Relaxed structures from a DFT study of Ta(NH)F2 adsorbed on N-terminated ε-TaN(10-11)

They can include metastable forms and reference structures, such as a clean host or a free molecule. Learned potentials proposed many of the starting structures, and made any amorphous part.

A slab (F2HN49Ta49), relaxed in rev-vdW-DF2 with the first 56 atoms held:
101
Lattice="10.7408 0 0 0 10.4199 0 0 0 25" pbc="T T F"
N 3.712 1.023 6
N 9.083 3.628 6
N 3.712 6.233 6
N 9.083 8.838 6
Ta 5.541 0 6.553
Ta 0.17 2.605 6.553
Ta 5.541 5.21 6.553
Ta 0.17 7.815 6.553
Ta 2.224 0 6.961
N 7.594 0.559 6.961
Ta 7.594 2.605 6.961
N 2.224 3.164 6.961
Ta 2.224 5.21 6.961
N 7.594 5.769 6.961
Ta 7.594 7.815 6.961
N 2.224 8.374 6.961
Ta 9.648 0 7.369
Ta 4.277 2.605 7.369
Ta 9.648 5.21 7.369
Ta 4.277 7.815 7.369
N 0.735 1.023 7.922
N 6.106 3.628 7.922
N 0.735 6.233 7.922
N 6.106 8.838 7.922
N 5.292 1.023 8.447
N 10.662 3.628 8.447
N 5.292 6.233 8.447
N 10.662 8.838 8.447
Ta 7.12 0 9
Ta 1.75 2.605 9
Ta 7.12 5.21 9
Ta 1.75 7.815 9
Ta 3.803 0 9.408
N 9.174 0.559 9.408
Ta 9.174 2.605 9.408
N 3.803 3.164 9.408
Ta 3.803 5.21 9.408
N 9.174 5.769 9.408
Ta 9.174 7.815 9.408
N 3.803 8.374 9.408
Ta 0.486 0 9.816
Ta 5.857 2.605 9.816
Ta 0.486 5.21 9.816
Ta 5.857 7.815 9.816
N 2.315 1.023 10.369
N 7.685 3.628 10.369
N 2.315 6.233 10.369
N 7.685 8.838 10.369
N 6.872 1.023 10.894
N 1.501 3.628 10.894
N 6.872 6.233 10.894
N 1.501 8.838 10.894
Ta 8.7 0 11.447
Ta 3.33 2.605 11.447
Ta 8.7 5.21 11.447
Ta 3.33 7.815 11.447
N 5.378 3.157 11.849
N 0.007 5.771 11.849
Ta 5.401 10.393 11.85
N 0.017 0.556 11.854
Ta 0.026 2.597 11.861
Ta 5.379 5.2 11.859
Ta 0.02 7.808 11.856
N 5.389 8.352 11.864
Ta 2.081 0.005 12.261
Ta 7.428 2.599 12.262
Ta 2.059 5.201 12.279
Ta 7.449 7.821 12.276
N 3.923 1.014 12.786
N 9.255 3.615 12.785
N 3.883 6.22 12.825
N 9.276 8.835 12.807
N 8.422 1.008 13.331
N 3.061 3.605 13.345
N 3.062 8.827 13.317
N 8.386 6.206 13.369
Ta 10.35 0.024 13.928
Ta 4.977 2.601 13.925
Ta 10.256 5.196 13.88
Ta 4.992 7.804 13.942
N 1.668 0.588 14.319
Ta 1.539 2.594 14.288
N 6.997 3.154 14.336
Ta 6.83 5.171 14.257
N 1.556 5.829 14.334
Ta 1.523 7.871 14.251
N 7.021 8.402 14.333
Ta 6.883 10.415 14.272
Ta 3.739 0.032 14.596
Ta 9.08 2.618 14.588
Ta 3.674 5.183 14.701
Ta 9.104 7.852 14.656
N 5.384 6.169 15.149
N 0.053 8.849 15.126
N 5.386 0.964 15.163
N 0.007 3.588 15.314
N 10.037 6.216 15.814
Ta 0.994 5.026 16.257
H 9.303 5.843 16.444
F 2.964 5.519 16.688
F 0.706 4.632 18.096

A slab (F2HN49Ta49), relaxed in rev-vdW-DF2 with the first 56 atoms held:
101
Lattice="10.7408 0 0 0 10.4199 0 0 0 25" pbc="T T F"
N 3.712 1.023 6
N 9.083 3.628 6
N 3.712 6.233 6
N 9.083 8.838 6
Ta 5.541 0 6.553
Ta 0.17 2.605 6.553
Ta 5.541 5.21 6.553
Ta 0.17 7.815 6.553
Ta 2.224 0 6.961
N 7.594 0.559 6.961
Ta 7.594 2.605 6.961
N 2.224 3.164 6.961
Ta 2.224 5.21 6.961
N 7.594 5.769 6.961
Ta 7.594 7.815 6.961
N 2.224 8.374 6.961
Ta 9.648 0 7.369
Ta 4.277 2.605 7.369
Ta 9.648 5.21 7.369
Ta 4.277 7.815 7.369
N 0.735 1.023 7.922
N 6.106 3.628 7.922
N 0.735 6.233 7.922
N 6.106 8.838 7.922
N 5.292 1.023 8.447
N 10.662 3.628 8.447
N 5.292 6.233 8.447
N 10.662 8.838 8.447
Ta 7.12 0 9
Ta 1.75 2.605 9
Ta 7.12 5.21 9
Ta 1.75 7.815 9
Ta 3.803 0 9.408
N 9.174 0.559 9.408
Ta 9.174 2.605 9.408
N 3.803 3.164 9.408
Ta 3.803 5.21 9.408
N 9.174 5.769 9.408
Ta 9.174 7.815 9.408
N 3.803 8.374 9.408
Ta 0.486 0 9.816
Ta 5.857 2.605 9.816
Ta 0.486 5.21 9.816
Ta 5.857 7.815 9.816
N 2.315 1.023 10.369
N 7.685 3.628 10.369
N 2.315 6.233 10.369
N 7.685 8.838 10.369
N 6.872 1.023 10.894
N 1.501 3.628 10.894
N 6.872 6.233 10.894
N 1.501 8.838 10.894
Ta 8.7 0 11.447
Ta 3.33 2.605 11.447
Ta 8.7 5.21 11.447
Ta 3.33 7.815 11.447
N 0.02 0.574 11.809
Ta 5.388 5.202 11.847
Ta 0.011 2.606 11.862
N 5.387 3.161 11.862
N 0.011 5.757 11.869
Ta 0.026 7.798 11.86
N 5.38 8.375 11.858
Ta 5.392 10.414 11.853
Ta 7.442 2.613 12.275
Ta 2.063 5.206 12.266
Ta 7.435 7.816 12.268
Ta 2.077 10.412 12.258
N 3.914 1.024 12.797
N 9.254 3.634 12.819
N 3.899 6.23 12.79
N 9.279 8.821 12.806
N 8.437 0.988 13.322
N 3.037 3.607 13.338
N 3.03 8.797 13.349
N 8.418 6.221 13.362
Ta 10.363 10.416 13.847
Ta 10.34 5.192 13.95
Ta 4.958 7.847 13.93
Ta 4.981 2.627 13.95
N 1.647 0.581 14.296
Ta 1.494 2.592 14.268
N 6.981 3.228 14.293
Ta 6.845 5.225 14.262
N 1.618 5.804 14.319
Ta 1.471 7.815 14.297
N 6.975 8.419 14.299
Ta 6.923 0.017 14.374
Ta 3.741 0.038 14.6
Ta 3.713 5.254 14.595
Ta 9.019 7.842 14.639
Ta 9.054 2.511 14.671
N 5.344 1.004 15.189
N 10.723 3.528 15.161
N 5.356 6.204 15.158
N 0.021 8.873 15.305
N 8.144 1.089 16.069
Ta 9.628 10.187 16.459
F 8.586 8.445 16.693
H 7.519 1.43 16.817
F 0.198 0.695 17.455

A slab (F2HN49Ta49), relaxed in rev-vdW-DF2 with the first 56 atoms held:
101
Lattice="10.7408 0 0 0 10.4199 0 0 0 25" pbc="T T F"
N 3.712 1.023 6
N 9.083 3.628 6
N 3.712 6.233 6
N 9.083 8.838 6
Ta 5.541 0 6.553
Ta 0.17 2.605 6.553
Ta 5.541 5.21 6.553
Ta 0.17 7.815 6.553
Ta 2.224 0 6.961
N 7.594 0.559 6.961
Ta 7.594 2.605 6.961
N 2.224 3.164 6.961
Ta 2.224 5.21 6.961
N 7.594 5.769 6.961
Ta 7.594 7.815 6.961
N 2.224 8.374 6.961
Ta 9.648 0 7.369
Ta 4.277 2.605 7.369
Ta 9.648 5.21 7.369
Ta 4.277 7.815 7.369
N 0.735 1.023 7.922
N 6.106 3.628 7.922
N 0.735 6.233 7.922
N 6.106 8.838 7.922
N 5.292 1.023 8.447
N 10.662 3.628 8.447
N 5.292 6.233 8.447
N 10.662 8.838 8.447
Ta 7.12 0 9
Ta 1.75 2.605 9
Ta 7.12 5.21 9
Ta 1.75 7.815 9
Ta 3.803 0 9.408
N 9.174 0.559 9.408
Ta 9.174 2.605 9.408
N 3.803 3.164 9.408
Ta 3.803 5.21 9.408
N 9.174 5.769 9.408
Ta 9.174 7.815 9.408
N 3.803 8.374 9.408
Ta 0.486 0 9.816
Ta 5.857 2.605 9.816
Ta 0.486 5.21 9.816
Ta 5.857 7.815 9.816
N 2.315 1.023 10.369
N 7.685 3.628 10.369
N 2.315 6.233 10.369
N 7.685 8.838 10.369
N 6.872 1.023 10.894
N 1.501 3.628 10.894
N 6.872 6.233 10.894
N 1.501 8.838 10.894
Ta 8.7 0 11.447
Ta 3.33 2.605 11.447
Ta 8.7 5.21 11.447
Ta 3.33 7.815 11.447
N 0.024 0.566 11.843
N 5.38 8.362 11.841
Ta 0.023 2.601 11.86
N 5.38 3.15 11.861
Ta 5.396 5.185 11.85
N 0.013 5.773 11.858
Ta 0.03 7.81 11.869
Ta 5.387 10.406 11.853
Ta 7.431 2.609 12.266
Ta 2.064 5.206 12.272
Ta 7.434 7.809 12.262
Ta 2.073 10.417 12.276
N 3.904 1.026 12.789
N 9.27 3.63 12.803
N 3.906 6.214 12.785
N 9.264 8.84 12.792
N 8.403 1.018 13.327
N 3.017 3.594 13.349
N 8.42 6.222 13.345
N 3.066 8.789 13.33
Ta 10.28 0.06 13.878
Ta 4.974 2.593 13.939
Ta 10.345 5.239 13.935
Ta 4.991 7.799 13.903
N 1.633 0.565 14.319
N 6.992 3.185 14.325
Ta 6.875 5.2 14.273
N 1.642 5.804 14.333
N 7.006 8.374 14.329
Ta 6.875 10.39 14.261
Ta 1.511 2.632 14.362
Ta 1.577 7.798 14.375
Ta 9.086 2.649 14.602
Ta 3.731 5.234 14.593
Ta 9.08 7.875 14.581
Ta 3.755 10.361 14.655
N 5.386 0.938 15.161
N 10.718 3.634 15.16
N 5.383 6.19 15.154
N 10.71 8.879 15.302
N 2.661 9.171 16.083
Ta 1.004 10.285 16.28
F 1.485 1.792 16.601
H 3.091 8.645 16.849
F 0.269 10.147 18.02

A slab (F2HN49Ta49), relaxed in rev-vdW-DF2 with the first 56 atoms held:
101
Lattice="10.7408 0 0 0 10.4199 0 0 0 25" pbc="T T F"
N 3.712 1.023 6
N 9.083 3.628 6
N 3.712 6.233 6
N 9.083 8.838 6
Ta 5.541 0 6.553
Ta 0.17 2.605 6.553
Ta 5.541 5.21 6.553
Ta 0.17 7.815 6.553
Ta 2.224 0 6.961
N 7.594 0.559 6.961
Ta 7.594 2.605 6.961
N 2.224 3.164 6.961
Ta 2.224 5.21 6.961
N 7.594 5.769 6.961
Ta 7.594 7.815 6.961
N 2.224 8.374 6.961
Ta 9.648 0 7.369
Ta 4.277 2.605 7.369
Ta 9.648 5.21 7.369
Ta 4.277 7.815 7.369
N 0.735 1.023 7.922
N 6.106 3.628 7.922
N 0.735 6.233 7.922
N 6.106 8.838 7.922
N 5.292 1.023 8.447
N 10.662 3.628 8.447
N 5.292 6.233 8.447
N 10.662 8.838 8.447
Ta 7.12 0 9
Ta 1.75 2.605 9
Ta 7.12 5.21 9
Ta 1.75 7.815 9
Ta 3.803 0 9.408
N 9.174 0.559 9.408
Ta 9.174 2.605 9.408
N 3.803 3.164 9.408
Ta 3.803 5.21 9.408
N 9.174 5.769 9.408
Ta 9.174 7.815 9.408
N 3.803 8.374 9.408
Ta 0.486 0 9.816
Ta 5.857 2.605 9.816
Ta 0.486 5.21 9.816
Ta 5.857 7.815 9.816
N 2.315 1.023 10.369
N 7.685 3.628 10.369
N 2.315 6.233 10.369
N 7.685 8.838 10.369
N 6.872 1.023 10.894
N 1.501 3.628 10.894
N 6.872 6.233 10.894
N 1.501 8.838 10.894
Ta 8.7 0 11.447
Ta 3.33 2.605 11.447
Ta 8.7 5.21 11.447
Ta 3.33 7.815 11.447
N 0.01 0.547 11.841
N 5.394 3.171 11.843
Ta 0.017 2.591 11.853
Ta 5.394 5.206 11.86
N 0.01 5.755 11.861
Ta 0.025 7.79 11.85
N 5.383 8.378 11.858
Ta 5.401 10.415 11.869
Ta 7.443 2.602 12.276
Ta 2.061 5.214 12.266
Ta 7.434 7.811 12.272
Ta 2.064 10.414 12.262
N 3.894 1.025 12.792
N 9.274 3.632 12.789
N 3.9 6.235 12.803
N 9.276 8.819 12.785
N 8.437 0.974 13.33
N 3.033 3.623 13.327
N 8.388 6.199 13.349
N 3.05 8.828 13.345
Ta 4.909 2.664 13.878
Ta 10.345 5.198 13.94
Ta 4.975 7.844 13.935
Ta 10.361 10.403 13.903
N 1.636 0.559 14.33
Ta 1.505 2.575 14.261
N 7.003 3.169 14.319
N 1.622 5.789 14.325
Ta 1.505 7.805 14.273
N 7.012 8.409 14.333
Ta 6.882 5.238 14.364
Ta 6.948 10.403 14.376
Ta 3.709 0.061 14.581
Ta 3.716 5.255 14.602
Ta 9.101 7.839 14.593
Ta 9.125 2.546 14.655
N 0.016 3.542 15.16
N 5.347 6.239 15.161
N 0.013 8.795 15.154
N 5.341 1.064 15.303
N 8.032 1.357 16.084
Ta 6.375 2.471 16.279
F 6.86 4.398 16.598
H 8.459 0.832 16.852
F 5.644 2.344 18.021
